Relaxed crystal structures

LaCuOS (P4/nmm), relaxed in r2SCAN+rVV10:
{"group": "P4/nmm", "origin": 2, "cell": {"a": 3.966, "c": 8.466}, "sites": [["La", "2c", 0.25, 0.25, 0.1497], ["Cu", "2b", 0.75, 0.25, 0.5], ["S", "2c", 0.25, 0.25, 0.6591], ["O", "2a", 0.75, 0.25, 0]]}

La4Cu2O4Se3 (I4/mmm), relaxed in r2SCAN+rVV10:
{"group": "I4/mmm", "cell": {"a": 4.026, "c": 30.202}, "sites": [["La", "4e", 0, 0, 0.4362], ["La", "4e", 0, 0, 0.1459], ["Cu", "4d", 0, 0.5, 0.25], ["O", "8g", 0, 0.5, 0.1047], ["Se", "2a", 0, 0, 0], ["Se", "4e", 0, 0, 0.2988]]}

La4Cu2O4S3 (I4/mmm), relaxed in r2SCAN+rVV10:
{"group": "I4/mmm", "cell": {"a": 3.957, "c": 29.445}, "sites": [["La", "4e", 0, 0, 0.4371], ["La", "4e", 0, 0, 0.1491], ["Cu", "4d", 0, 0.5, 0.25], ["O", "8g", 0, 0.5, 0.1059], ["S", "2a", 0, 0, 0], ["S", "4e", 0, 0, 0.2959]]}

La4Cu2O4Se3 (Amm2), relaxed in r2SCAN+rVV10:
{"group": "Amm2", "cell": {"a": 4.086, "b": 4.054, "c": 30.363}, "sites": [["La", "2b", 0.5, 0, 0.5526], ["La", "2a", 0, 0, 0.1331], ["La", "2b", 0.5, 0, 0.8379], ["La", "2a", 0, 0, 0.4187], ["Cu", "2a", 0, 0, 0.7367], ["Cu", "2b", 0.5, 0, 0.2365], ["O", "2a", 0, 0, 0.5938], ["O", "2b", 0.5, 0, 0.0941], ["O", "2a", 0, 0, 0.8778], ["O", "2b", 0.5, 0, 0.3817], ["Se", "2a", 0, 0, -0.0036], ["Se", "2b", 0.5, 0, 0.6898], ["Se", "2a", 0, 0, 0.2854]]}

La4Cu2O4Se3 (R-3m), relaxed in r2SCAN+rVV10:
{"group": "R-3m", "cell": {"a": 4.054, "c": 52.905}, "sites": [["La", "6c", 0, 0, 0.2943], ["La", "6c", 0, 0, 0.43], ["Cu", "6c", 0, 0, 0.1826], ["O", "6c", 0, 0, 0.3844], ["O", "6c", 0, 0, 0.2488], ["Se", "3a", 0, 0, 0], ["Se", "6c", 0, 0, 0.1359]]}
